Relaxed structures from a DFT study of Ta on Zr's site in free-standing monolayer 1T-ZrSe2

They can include metastable forms and reference structures, such as a clean host or a free molecule. Learned potentials proposed many of the starting structures, and made any amorphous part.

A slab (Se72TaZr35, charge +2, net moment 1 μB), relaxed in r2SCAN+rVV10:
108
Lattice="22.7573 0 0 -11.3786 19.7084 0 0 0 19" pbc="T T F"
Se 5.666 1.095 7.927
Se 9.476 1.098 7.934
Se 13.282 1.098 7.937
Se 17.09 1.095 7.932
Se 0 4.359 7.927
Se 3.78 4.361 7.93
Se 7.58 4.377 7.943
Se 11.379 4.38 7.946
Se 15.178 4.376 7.946
Se 18.976 4.361 7.933
Se -1.899 7.654 7.927
Se 1.897 7.655 7.926
Se 5.689 7.658 7.937
Se 9.482 7.665 7.947
Se 13.275 7.664 7.947
Se 17.068 7.658 7.938
Se -3.798 10.945 7.927
Se 0 10.946 7.922
Se 3.798 10.946 7.928
Se 7.592 10.954 7.938
Se 11.378 10.955 7.946
Se 15.165 10.953 7.937
Se -5.699 14.234 7.925
Se -1.899 14.235 7.92
Se 1.899 14.235 7.921
Se 5.698 14.236 7.927
Se 9.494 14.254 7.933
Se 13.262 14.253 7.931
Se -7.604 17.527 7.925
Se -3.799 17.525 7.923
Se 0.001 17.524 7.926
Se 3.8 17.526 7.927
Se 7.604 17.527 7.928
Se 1.808 1.043 7.958
Se 20.948 1.044 7.961
Se 11.378 17.62 7.957
Zr 3.812 0.001 9.488
Zr 7.595 0.001 9.495
Zr 11.38 0.001 9.499
Zr 15.166 0.001 9.5
Zr 18.951 0.001 9.492
Zr -1.9 3.292 9.496
Zr 1.899 3.295 9.495
Zr 5.689 3.288 9.508
Zr 9.482 3.287 9.51
Zr 13.274 3.287 9.512
Zr 17.067 3.287 9.512
Zr -3.794 6.571 9.499
Zr -0.001 6.572 9.485
Zr 3.794 6.573 9.496
Zr 7.588 6.569 9.511
Zr 11.379 6.568 9.515
Zr 15.169 6.57 9.513
Zr -5.687 9.85 9.501
Zr -1.896 9.856 9.488
Zr 1.895 9.855 9.488
Zr 5.687 9.852 9.501
Zr 9.484 9.852 9.513
Zr 13.273 9.852 9.513
Zr -7.58 13.128 9.498
Zr -3.79 13.139 9.486
Zr 0 13.138 9.486
Zr 3.79 13.139 9.487
Zr 7.58 13.129 9.498
Zr 11.378 13.136 9.513
Zr -9.469 16.403 9.493
Zr -5.684 16.423 9.478
Zr -1.895 16.421 9.486
Zr 1.895 16.422 9.487
Zr 5.684 16.423 9.484
Zr 9.469 16.407 9.498
Ta 11.385 19.692 9.494
Se 0.001 2.088 11.028
Se -9.57 18.663 11.03
Se 9.571 18.663 11.031
Se 3.774 2.176 11.059
Se 7.577 2.182 11.068
Se 11.378 2.184 11.071
Se 15.18 2.183 11.071
Se 18.985 2.176 11.063
Se -1.885 5.453 11.062
Se 1.885 5.452 11.061
Se 5.678 5.469 11.069
Se 9.478 5.472 11.078
Se 13.278 5.473 11.079
Se 17.079 5.47 11.072
Se -3.787 8.755 11.062
Se 0 8.75 11.054
Se 3.787 8.754 11.061
Se 7.58 8.761 11.073
Se 11.378 8.762 11.08
Se 15.177 8.762 11.073
Se -1.897 12.044 11.053
Se 1.896 12.044 11.054
Se -5.691 12.054 11.062
Se 5.691 12.052 11.062
Se 9.479 12.055 11.072
Se 13.278 12.055 11.071
Se -3.801 15.333 11.051
Se -0.001 15.329 11.053
Se 3.799 15.333 11.054
Se -7.598 15.352 11.06
Se 7.598 15.351 11.063
Se 11.38 15.351 11.062
Se -5.715 18.614 11.058
Se -1.905 18.611 11.06
Se 1.903 18.611 11.061
Se 5.714 18.615 11.061

A slab (Se72TaZr35, charge +1), relaxed in r2SCAN+rVV10:
108
Lattice="22.7573 0 0 -11.3786 19.7084 0 0 0 19" pbc="T T F"
Se 5.665 1.099 7.942
Se 9.474 1.104 7.946
Se 13.282 1.104 7.947
Se 17.092 1.097 7.945
Se 0.001 4.353 7.941
Se 3.78 4.357 7.947
Se 18.976 4.358 7.948
Se -1.901 7.648 7.926
Se 1.899 7.648 7.925
Se 5.693 7.654 7.944
Se 17.064 7.655 7.947
Se -3.803 10.943 7.92
Se -0.001 10.942 7.907
Se 3.802 10.943 7.918
Se 7.597 10.951 7.942
Se 15.16 10.952 7.944
Se -5.705 14.237 7.922
Se -1.902 14.238 7.906
Se 1.901 14.238 7.905
Se 5.704 14.239 7.921
Se 9.498 14.256 7.942
Se 13.259 14.256 7.942
Se -7.609 17.531 7.936
Se -3.803 17.533 7.923
Se 0 17.532 7.92
Se 3.803 17.533 7.923
Se 7.61 17.531 7.936
Se 1.809 1.047 7.974
Se 20.946 1.047 7.978
Se 7.581 4.377 7.962
Se 11.379 4.381 7.966
Se 15.177 4.376 7.963
Se 9.484 7.663 7.964
Se 13.274 7.663 7.965
Se 11.379 10.955 7.96
Se 11.379 17.621 7.969
Zr 3.813 0.002 9.503
Zr 7.596 0.002 9.505
Zr 11.38 0.001 9.503
Zr 15.166 0.002 9.506
Zr 18.95 0.002 9.507
Zr -1.9 3.291 9.514
Zr 1.896 3.297 9.518
Zr 5.689 3.289 9.526
Zr 9.482 3.288 9.529
Zr 13.273 3.287 9.529
Zr 17.065 3.289 9.526
Zr -3.795 6.572 9.504
Zr -0.002 6.572 9.485
Zr 3.795 6.573 9.501
Zr 7.587 6.57 9.526
Zr 11.379 6.569 9.535
Zr 15.169 6.571 9.528
Zr -5.688 9.851 9.501
Zr -1.896 9.856 9.476
Zr 1.895 9.855 9.474
Zr 5.688 9.853 9.499
Zr 9.483 9.851 9.525
Zr 13.273 9.853 9.527
Zr -7.579 13.128 9.501
Zr -3.789 13.139 9.473
Zr 0.001 13.138 9.463
Zr 3.79 13.138 9.471
Zr 7.581 13.13 9.497
Zr 11.377 13.136 9.525
Zr -9.468 16.401 9.509
Zr -5.683 16.423 9.476
Zr -1.894 16.421 9.474
Zr 1.894 16.422 9.474
Zr 5.682 16.423 9.477
Zr 9.465 16.409 9.511
Ta 11.388 19.688 9.498
Se 0.001 2.089 11.041
Se 0.001 8.757 11.043
Se -1.894 12.047 11.036
Se 1.894 12.047 11.034
Se -3.797 15.331 11.04
Se 0 15.326 11.035
Se 3.797 15.33 11.04
Se -9.57 18.664 11.041
Se 9.571 18.662 11.04
Se 3.775 2.174 11.075
Se 7.576 2.179 11.081
Se 11.379 2.179 11.083
Se 15.181 2.179 11.082
Se 18.984 2.176 11.077
Se -1.884 5.46 11.068
Se 1.884 5.461 11.069
Se 5.674 5.474 11.08
Se 9.477 5.473 11.094
Se 13.279 5.473 11.095
Se 17.082 5.472 11.082
Se -3.783 8.761 11.059
Se 3.782 8.76 11.056
Se 7.575 8.766 11.08
Se 11.378 8.766 11.093
Se 15.182 8.766 11.082
Se -5.685 12.057 11.057
Se 5.685 12.056 11.054
Se 9.475 12.058 11.078
Se 13.281 12.058 11.079
Se 7.592 15.349 11.064
Se -7.592 15.351 11.065
Se 11.38 15.351 11.072
Se -5.713 18.609 11.064
Se -1.904 18.604 11.058
Se 1.902 18.603 11.058
Se 5.711 18.609 11.064

A slab (Se72TaZr35, net moment 1 μB), relaxed in r2SCAN+rVV10:
108
Lattice="22.7573 0 0 -11.3786 19.7084 0 0 0 19" pbc="T T F"
Se 5.667 1.091 7.936
Se 9.475 1.096 7.942
Se 13.281 1.096 7.942
Se 17.09 1.092 7.937
Se 0 4.359 7.924
Se 3.778 4.361 7.936
Se 7.578 4.374 7.944
Se 11.379 4.379 7.949
Se 15.18 4.375 7.947
Se 18.978 4.363 7.938
Se -1.896 7.655 7.938
Se 1.895 7.654 7.936
Se 5.686 7.657 7.94
Se 9.482 7.664 7.946
Se 13.276 7.664 7.949
Se 17.07 7.658 7.944
Se -3.796 10.947 7.938
Se 0 10.946 7.936
Se 3.795 10.947 7.935
Se 7.59 10.954 7.939
Se 11.38 10.958 7.945
Se 15.167 10.954 7.943
Se -5.697 14.238 7.938
Se -1.899 14.235 7.936
Se 1.899 14.234 7.935
Se 5.697 14.24 7.935
Se 9.491 14.255 7.935
Se 13.268 14.254 7.936
Se -7.601 17.527 7.924
Se -3.801 17.522 7.938
Se 0 17.521 7.937
Se 3.801 17.523 7.937
Se 7.603 17.528 7.922
Se 1.815 1.044 7.953
Se 20.944 1.047 7.958
Se 11.383 17.615 7.952
Zr 3.786 0 9.499
Zr 7.582 0.001 9.503
Zr 11.379 0 9.504
Zr 15.177 -0.001 9.503
Zr 18.974 0.001 9.499
Zr -1.893 3.277 9.5
Zr 1.885 3.267 9.5
Zr 5.673 3.279 9.505
Zr 9.476 3.285 9.511
Zr 13.276 3.284 9.511
Zr 17.078 3.279 9.51
Zr -3.789 6.565 9.504
Zr 0.002 6.555 9.497
Zr 3.787 6.559 9.501
Zr 7.581 6.568 9.506
Zr 11.378 6.57 9.511
Zr 15.173 6.568 9.512
Zr 1.898 9.849 9.501
Zr -5.689 9.853 9.506
Zr -1.894 9.851 9.499
Zr 5.689 9.854 9.502
Zr 9.48 9.858 9.506
Zr 13.272 9.858 9.512
Zr -7.588 13.142 9.503
Zr -3.794 13.141 9.5
Zr 0.002 13.138 9.501
Zr 3.798 13.14 9.5
Zr 7.591 13.148 9.5
Zr 11.375 13.153 9.506
Zr -9.487 16.428 9.499
Zr -5.7 16.43 9.496
Zr -1.899 16.423 9.5
Zr 1.9 16.423 9.498
Zr 5.703 16.43 9.497
Zr 9.491 16.441 9.497
Ta -11.376 19.705 9.501
Se -0.003 2.092 11.046
Se -9.566 18.661 11.041
Se 9.564 18.664 11.046
Se 3.775 2.179 11.077
Se 7.575 2.186 11.068
Se 11.379 2.186 11.073
Se 15.181 2.184 11.07
Se 18.982 2.179 11.078
Se -1.888 5.451 11.067
Se 1.887 5.451 11.066
Se 5.679 5.467 11.068
Se 9.477 5.473 11.074
Se 13.277 5.473 11.076
Se 17.077 5.468 11.071
Se 0 8.747 11.062
Se -3.788 8.753 11.068
Se 3.789 8.752 11.065
Se 7.583 8.761 11.071
Se 11.376 8.763 11.074
Se 15.174 8.761 11.074
Se -1.897 12.043 11.063
Se 1.898 12.043 11.062
Se -5.693 12.051 11.067
Se 5.694 12.051 11.064
Se 9.483 12.056 11.068
Se 13.273 12.055 11.069
Se -7.602 15.348 11.067
Se -3.802 15.334 11.063
Se 0.001 15.33 11.062
Se 3.803 15.334 11.062
Se 7.602 15.349 11.064
Se 11.378 15.35 11.076
Se -5.714 18.618 11.067
Se -1.905 18.613 11.066
Se 1.904 18.613 11.066
Se 5.713 18.617 11.066

A slab (Se72TaZr35, charge +1), relaxed in HSE06:
108
Lattice="22.7534 0 0 -11.3767 19.705 0 0 0 19" pbc="T T F"
Se 5.664 1.095 7.938
Se 9.472 1.097 7.94
Se 13.278 1.096 7.938
Se 17.088 1.092 7.935
Se 0.002 4.356 7.939
Se 3.776 4.358 7.943
Se 7.576 4.376 7.949
Se 11.375 4.379 7.945
Se 15.176 4.375 7.943
Se 18.977 4.359 7.938
Se -1.897 7.654 7.931
Se 1.897 7.654 7.933
Se 5.687 7.658 7.941
Se 9.478 7.665 7.948
Se 13.272 7.665 7.946
Se 17.066 7.659 7.937
Se -3.797 10.945 7.932
Se 0 10.946 7.928
Se 3.797 10.945 7.934
Se 7.59 10.953 7.942
Se 15.161 10.954 7.94
Se -5.698 14.233 7.933
Se -1.898 14.234 7.929
Se 1.897 14.233 7.929
Se 5.697 14.234 7.934
Se 9.493 14.256 7.944
Se 13.258 14.254 7.94
Se -7.602 17.523 7.938
Se -3.797 17.524 7.933
Se 0 17.521 7.934
Se 3.798 17.522 7.932
Se 7.605 17.521 7.939
Se 1.811 1.045 7.968
Se 20.942 1.046 7.969
Se 11.376 10.956 7.951
Se 11.376 17.613 7.963
Zr 3.817 0.001 9.497
Zr 7.597 0.002 9.502
Zr 11.379 0.002 9.5
Zr 15.163 0.002 9.499
Zr 18.947 0.002 9.497
Zr -1.898 3.291 9.505
Zr 1.895 3.299 9.514
Zr 5.688 3.289 9.514
Zr 9.48 3.288 9.509
Zr 13.272 3.287 9.505
Zr 17.064 3.288 9.506
Zr -3.794 6.569 9.495
Zr -0.003 6.573 9.487
Zr 3.795 6.573 9.497
Zr 7.587 6.569 9.51
Zr 11.377 6.567 9.508
Zr 15.166 6.569 9.505
Zr -5.686 9.847 9.498
Zr 9.482 9.849 9.513
Zr -1.896 9.855 9.488
Zr 1.894 9.854 9.489
Zr 5.686 9.851 9.502
Zr 13.269 9.85 9.511
Zr -7.577 13.122 9.499
Zr -3.789 13.137 9.489
Zr 0.001 13.135 9.491
Zr 3.789 13.137 9.49
Zr 7.578 13.126 9.499
Zr 11.374 13.134 9.519
Zr -9.462 16.395 9.505
Zr -5.681 16.42 9.482
Zr -1.894 16.418 9.491
Zr 1.893 16.419 9.49
Zr 5.68 16.421 9.485
Zr 9.46 16.403 9.514
Ta -11.362 19.677 9.483
Se -0.001 2.087 11.029
Se -9.571 18.662 11.033
Se 9.569 18.663 11.03
Se 3.776 2.175 11.063
Se 7.578 2.184 11.066
Se 11.378 2.186 11.064
Se 15.177 2.185 11.062
Se 18.977 2.177 11.06
Se -1.888 5.456 11.06
Se 1.884 5.457 11.064
Se 5.677 5.472 11.067
Se 9.479 5.473 11.07
Se 13.276 5.473 11.067
Se 17.074 5.47 11.062
Se -3.789 8.753 11.056
Se -0.001 8.751 11.051
Se 3.786 8.753 11.058
Se 7.579 8.76 11.068
Se 11.377 8.759 11.072
Se 15.174 8.758 11.064
Se -5.691 12.05 11.058
Se -1.898 12.041 11.052
Se 1.896 12.041 11.052
Se 13.276 12.05 11.068
Se 5.69 12.05 11.06
Se 9.476 12.052 11.069
Se -7.594 15.348 11.063
Se -3.799 15.33 11.051
Se 0 15.327 11.053
Se 3.798 15.331 11.051
Se 7.592 15.347 11.065
Se 11.379 15.348 11.065
Se -5.713 18.61 11.06
Se -1.904 18.61 11.059
Se 1.902 18.61 11.058
Se 5.71 18.612 11.058

A slab (Se72TaZr35, net moment 1 μB), relaxed in HSE06:
108
Lattice="22.7534 0 0 -11.3767 19.705 0 0 0 19" pbc="T T F"
Se 1.818 1.049 7.947
Se 5.664 1.091 7.938
Se 9.473 1.094 7.942
Se 13.279 1.095 7.943
Se 17.088 1.091 7.941
Se 0 4.361 7.929
Se 3.775 4.361 7.941
Se 7.576 4.374 7.944
Se 11.376 4.378 7.945
Se 15.177 4.374 7.945
Se 18.977 4.362 7.94
Se -1.895 7.654 7.94
Se 1.894 7.654 7.941
Se 5.683 7.658 7.942
Se 9.479 7.664 7.944
Se 13.273 7.664 7.945
Se 17.068 7.658 7.942
Se -3.794 10.946 7.94
Se 0.001 10.945 7.94
Se 3.793 10.947 7.941
Se 7.587 10.954 7.943
Se 11.377 10.957 7.945
Se 15.165 10.953 7.942
Se -5.696 14.236 7.939
Se -1.898 14.233 7.939
Se 1.899 14.233 7.94
Se 5.696 14.238 7.941
Se 9.489 14.256 7.942
Se 13.264 14.254 7.939
Se -7.6 17.524 7.926
Se -3.801 17.52 7.939
Se 0 17.518 7.94
Se 3.802 17.519 7.941
Se 7.602 17.525 7.93
Se 11.377 17.603 7.949
Se 20.932 1.052 7.952
Zr 3.77 0 9.497
Zr 7.575 0.001 9.501
Zr 11.377 0.001 9.502
Zr 15.18 0.001 9.502
Zr 18.985 0.002 9.502
Zr -1.885 3.265 9.502
Zr 1.878 3.258 9.502
Zr 5.669 3.276 9.502
Zr 9.474 3.284 9.504
Zr 13.275 3.283 9.504
Zr 17.077 3.278 9.504
Zr -3.787 6.56 9.501
Zr 0.001 6.552 9.5
Zr 3.785 6.556 9.502
Zr 7.579 6.566 9.502
Zr 11.376 6.569 9.504
Zr 15.171 6.567 9.504
Zr -1.895 9.849 9.499
Zr 1.897 9.848 9.502
Zr -5.688 9.852 9.502
Zr 5.688 9.852 9.502
Zr 9.479 9.857 9.503
Zr 13.27 9.858 9.505
Zr -7.589 13.144 9.5
Zr -3.795 13.14 9.499
Zr 0.001 13.137 9.501
Zr 3.797 13.14 9.502
Zr 7.591 13.148 9.501
Zr 11.374 13.153 9.504
Zr -9.491 16.435 9.499
Zr -5.702 16.43 9.495
Zr -1.9 16.422 9.499
Zr 1.9 16.422 9.5
Zr 5.703 16.43 9.5
Zr 9.493 16.447 9.506
Ta 11.377 19.7 9.495
Se -0.003 2.1 11.049
Se -9.562 18.656 11.045
Se 3.775 2.178 11.072
Se 7.574 2.186 11.062
Se 11.376 2.188 11.064
Se 15.178 2.187 11.063
Se 18.977 2.181 11.074
Se -1.889 5.452 11.062
Se 1.887 5.45 11.063
Se 5.68 5.467 11.063
Se 9.476 5.473 11.064
Se 13.274 5.473 11.065
Se 17.072 5.468 11.063
Se -0.001 8.748 11.059
Se -3.79 8.752 11.061
Se 3.79 8.751 11.062
Se 7.583 8.759 11.064
Se 11.375 8.761 11.065
Se 15.171 8.759 11.064
Se -5.693 12.049 11.061
Se -1.898 12.042 11.059
Se 1.897 12.042 11.06
Se 5.693 12.048 11.062
Se 9.482 12.052 11.064
Se 13.271 12.052 11.063
Se -7.6 15.346 11.061
Se -3.802 15.332 11.057
Se 0 15.329 11.059
Se 3.801 15.332 11.06
Se 7.601 15.345 11.064
Se 11.379 15.345 11.074
Se -5.715 18.614 11.06
Se -1.905 18.612 11.061
Se 1.903 18.612 11.061
Se 5.711 18.616 11.063
Se 9.556 18.657 11.053

A slab (Se72TaZr35, charge -1, net moment 2 μB), relaxed in r2SCAN+rVV10:
108
Lattice="22.7573 0 0 -11.3786 19.7084 0 0 0 19" pbc="T T F"
Se 1.819 1.049 7.934
Se 20.944 1.05 7.944
Se 5.664 1.088 7.916
Se 9.477 1.093 7.929
Se 13.287 1.092 7.935
Se 17.096 1.092 7.943
Se -0.007 4.36 7.916
Se 3.774 4.361 7.916
Se 7.577 4.374 7.926
Se 11.381 4.378 7.932
Se 15.184 4.375 7.939
Se 18.98 4.361 7.933
Se -1.896 7.656 7.932
Se 1.893 7.657 7.925
Se 5.685 7.661 7.929
Se 9.482 7.667 7.932
Se 13.276 7.665 7.94
Se 17.071 7.658 7.936
Se -3.795 10.948 7.931
Se 0.005 10.948 7.931
Se 3.795 10.952 7.933
Se 7.589 10.961 7.935
Se 11.382 10.962 7.939
Se 15.167 10.956 7.936
Se -5.696 14.238 7.933
Se -1.895 14.239 7.931
Se 1.905 14.239 7.938
Se 5.7 14.247 7.938
Se 9.494 14.258 7.942
Se 13.267 14.257 7.933
Se -7.605 17.522 7.917
Se -3.801 17.52 7.926
Se 0.004 17.519 7.934
Se 3.809 17.521 7.938
Se 7.611 17.533 7.933
Se 11.381 17.613 7.945
Zr 7.562 0.006 9.49
Zr 11.379 0 9.497
Zr 19.007 0.003 9.513
Zr 1.87 3.249 9.486
Zr 5.659 3.269 9.483
Zr 9.469 3.278 9.488
Zr 13.276 3.274 9.495
Zr 17.079 3.269 9.507
Zr 20.866 3.27 9.501
Zr 0.008 6.55 9.492
Zr 3.785 6.546 9.489
Zr -3.786 6.559 9.499
Zr 7.573 6.562 9.487
Zr 11.373 6.566 9.497
Zr 15.171 6.562 9.503
Zr 1.905 9.847 9.5
Zr -5.688 9.853 9.497
Zr -1.89 9.851 9.491
Zr 5.69 9.855 9.497
Zr 9.474 9.86 9.495
Zr 13.268 9.859 9.504
Zr -7.59 13.146 9.499
Zr -3.793 13.147 9.491
Zr 0.006 13.142 9.496
Zr 3.806 13.145 9.506
Zr 7.594 13.163 9.506
Zr 11.37 13.158 9.507
Zr -9.487 16.432 9.501
Zr -5.701 16.442 9.492
Zr -1.897 16.434 9.5
Zr 1.909 16.431 9.506
Zr 5.717 16.439 9.513
Zr 9.508 16.459 9.511
Zr -7.628 19.705 9.487
Zr 3.818 19.703 9.506
Ta 11.376 19.706 9.502
Se -0.003 2.095 11.056
Se 3.768 2.176 11.064
Se 7.571 2.187 11.057
Se 11.375 2.189 11.06
Se 15.179 2.188 11.07
Se 18.983 2.186 11.084
Se 1.886 5.45 11.055
Se -1.889 5.453 11.066
Se 5.679 5.463 11.056
Se 9.473 5.47 11.056
Se 13.273 5.47 11.064
Se 17.074 5.47 11.064
Se -0.002 8.747 11.057
Se 3.79 8.749 11.059
Se -3.789 8.754 11.06
Se 7.583 8.756 11.06
Se 11.374 8.76 11.064
Se 15.174 8.76 11.064
Se -1.897 12.043 11.054
Se 1.897 12.042 11.062
Se 5.693 12.047 11.065
Se -5.692 12.05 11.06
Se 9.484 12.051 11.07
Se 13.275 12.051 11.065
Se -7.601 15.346 11.067
Se -3.804 15.332 11.057
Se -0.001 15.329 11.062
Se 3.801 15.333 11.069
Se 7.603 15.347 11.08
Se 11.384 15.346 11.083
Se -5.716 18.616 11.055
Se -1.907 18.616 11.06
Se 1.901 18.615 11.065
Se 5.714 18.619 11.081
Se -9.567 18.66 11.056
Se 9.556 18.655 11.068

A slab (Se72TaZr35, charge -1), relaxed in r2SCAN+rVV10:
108
Lattice="22.7573 0 0 -11.3786 19.7084 0 0 0 19" pbc="T T F"
Se 5.665 1.088 7.931
Se 9.473 1.095 7.932
Se 13.285 1.094 7.931
Se 17.091 1.087 7.928
Se 0.002 4.36 7.91
Se 3.775 4.366 7.932
Se 7.574 4.374 7.931
Se 11.378 4.379 7.936
Se 15.183 4.374 7.926
Se 18.982 4.365 7.926
Se -1.893 7.653 7.931
Se 1.895 7.654 7.935
Se 5.686 7.659 7.936
Se 9.481 7.666 7.94
Se 13.274 7.665 7.937
Se 17.072 7.658 7.929
Se -3.794 10.949 7.925
Se 0.002 10.948 7.931
Se 3.796 10.949 7.932
Se 7.59 10.957 7.939
Se 11.377 10.962 7.935
Se 15.166 10.957 7.933
Se -5.699 14.243 7.935
Se -1.898 14.237 7.931
Se 1.901 14.237 7.934
Se 5.699 14.242 7.941
Se 9.486 14.257 7.935
Se 13.269 14.256 7.932
Se -7.605 17.528 7.914
Se -3.806 17.522 7.935
Se 0.001 17.52 7.927
Se 3.807 17.521 7.937
Se 7.603 17.527 7.915
Se 1.807 1.047 7.953
Se 20.95 1.046 7.951
Se 11.378 17.617 7.961
Ta 0.001 -0.001 9.504
Zr 3.769 0 9.5
Zr 7.572 0.001 9.498
Zr 11.379 0 9.497
Zr 15.185 0 9.497
Zr 18.988 0 9.498
Zr -1.892 3.273 9.494
Zr 1.888 3.272 9.5
Zr 5.666 3.271 9.498
Zr 9.476 3.28 9.496
Zr 13.279 3.28 9.494
Zr 17.088 3.271 9.494
Zr 0 6.547 9.496
Zr -3.788 6.562 9.494
Zr 3.789 6.561 9.5
Zr 7.582 6.563 9.502
Zr 11.379 6.568 9.496
Zr 15.176 6.564 9.497
Zr -1.895 9.849 9.493
Zr 1.896 9.849 9.497
Zr -5.689 9.853 9.494
Zr 5.689 9.853 9.503
Zr 9.483 9.858 9.505
Zr 13.275 9.859 9.5
Zr -7.588 13.146 9.499
Zr -3.797 13.145 9.493
Zr 0 13.14 9.499
Zr 3.797 13.144 9.5
Zr 7.588 13.145 9.505
Zr 11.379 13.16 9.504
Zr -9.488 16.433 9.5
Zr -5.709 16.439 9.501
Zr -1.901 16.429 9.498
Zr 1.902 16.428 9.5
Zr 5.711 16.438 9.504
Zr 9.489 16.433 9.505
Se -0.002 2.092 11.042
Se -9.57 18.66 11.05
Se 3.776 2.18 11.087
Se 7.575 2.186 11.061
Se 11.38 2.188 11.067
Se 15.184 2.187 11.059
Se 18.981 2.181 11.084
Se -1.893 5.452 11.064
Se 1.89 5.452 11.068
Se 5.68 5.465 11.063
Se 9.481 5.47 11.064
Se 13.279 5.471 11.062
Se 17.077 5.466 11.057
Se -0.001 8.747 11.063
Se -3.789 8.752 11.058
Se 3.787 8.752 11.065
Se 7.584 8.758 11.072
Se 11.38 8.759 11.065
Se 15.175 8.759 11.065
Se -5.691 12.05 11.061
Se -1.897 12.043 11.056
Se 1.895 12.043 11.06
Se 5.692 12.051 11.068
Se 9.485 12.054 11.067
Se 13.275 12.053 11.063
Se -7.603 15.342 11.068
Se -3.803 15.333 11.065
Se -0.001 15.329 11.059
Se 3.803 15.335 11.07
Se 7.602 15.343 11.072
Se 11.379 15.346 11.09
Se -5.712 18.62 11.068
Se -1.904 18.613 11.062
Se 1.905 18.614 11.063
Se 5.712 18.622 11.068
Se 9.569 18.662 11.051

A slab (Se72TaZr35, charge -1, net moment 2 μB), relaxed in HSE06:
108
Lattice="22.7534 0 0 -11.3767 19.705 0 0 0 19" pbc="T T F"
Se 1.837 1.06 7.884
Se 5.661 1.081 7.916
Se 9.475 1.086 7.938
Se 20.935 1.072 7.941
Se -0.017 4.366 7.921
Se 3.766 4.362 7.917
Se 7.572 4.372 7.924
Se 11.377 4.377 7.941
Se 18.973 4.368 7.945
Se -1.897 7.658 7.947
Se 1.887 7.659 7.938
Se 5.678 7.663 7.939
Se 9.478 7.665 7.941
Se -3.794 10.946 7.947
Se 0.008 10.95 7.95
Se -5.693 14.233 7.947
Se -1.89 14.237 7.95
Se 13.269 14.247 7.945
Se -7.604 17.507 7.92
Se -3.8 17.509 7.937
Se 11.395 17.595 7.94
Se 13.287 1.086 7.954
Se 17.097 1.089 7.964
Se 15.178 4.377 7.951
Se 13.273 7.663 7.954
Se 17.065 7.659 7.951
Se 15.165 10.95 7.952
Se 3.792 10.957 7.954
Se 7.584 10.964 7.955
Se 11.379 10.957 7.952
Se 1.911 14.24 7.964
Se 5.701 14.255 7.97
Se 9.492 14.262 7.964
Se 0.008 17.511 7.953
Se 3.819 17.515 7.969
Se 7.62 17.536 7.964
Ta 0.006 0.002 9.507
Zr 7.53 0.004 9.49
Zr 11.375 0 9.507
Zr 19.071 0.01 9.532
Zr 1.832 3.191 9.472
Zr -1.892 3.275 9.504
Zr 5.64 3.256 9.461
Zr 9.458 3.27 9.484
Zr 13.271 3.266 9.497
Zr 17.077 3.26 9.509
Zr 0.014 6.546 9.505
Zr 3.769 6.52 9.49
Zr -3.79 6.563 9.509
Zr 7.56 6.556 9.484
Zr 11.365 6.561 9.504
Zr 15.164 6.557 9.517
Zr 1.912 9.845 9.517
Zr -5.688 9.851 9.51
Zr -1.885 9.851 9.5
Zr 5.688 9.852 9.507
Zr 9.464 9.86 9.498
Zr 13.261 9.855 9.517
Zr -7.586 13.14 9.509
Zr -3.788 13.148 9.5
Zr 0.012 13.144 9.512
Zr 3.816 13.148 9.531
Zr 7.606 13.183 9.525
Zr 11.361 13.159 9.509
Zr -9.485 16.427 9.504
Zr -5.701 16.444 9.505
Zr -1.895 16.438 9.517
Zr 1.918 16.436 9.531
Zr 9.545 16.511 9.533
Zr -7.697 19.695 9.471
Zr 3.843 19.7 9.524
Zr 5.737 16.449 9.554
Se 3.755 2.168 11.045
Se 7.556 2.189 11.045
Se 1.885 5.439 11.047
Se 5.674 5.449 11.045
Se -5.724 18.618 11.047
Se -0.016 2.114 11.071
Se 11.366 2.194 11.061
Se 15.176 2.196 11.076
Se 18.983 2.198 11.089
Se -1.89 5.457 11.069
Se 9.465 5.465 11.051
Se 13.266 5.467 11.066
Se 17.07 5.471 11.069
Se -0.002 8.747 11.064
Se 3.792 8.74 11.06
Se 7.583 8.747 11.061
Se -3.788 8.755 11.066
Se 11.367 8.755 11.066
Se 15.17 8.758 11.071
Se -5.688 12.047 11.067
Se -1.896 12.042 11.063
Se 1.898 12.039 11.074
Se 5.698 12.04 11.076
Se 9.49 12.045 11.077
Se 13.273 12.047 11.07
Se -7.597 15.34 11.069
Se -3.802 15.33 11.064
Se -0.002 15.329 11.074
Se 3.803 15.333 11.09
Se 7.614 15.344 11.095
Se 11.395 15.341 11.09
Se -9.554 18.635 11.071
Se -1.912 18.619 11.059
Se 1.9 18.62 11.076
Se 5.719 18.627 11.095
Se 9.548 18.65 11.116
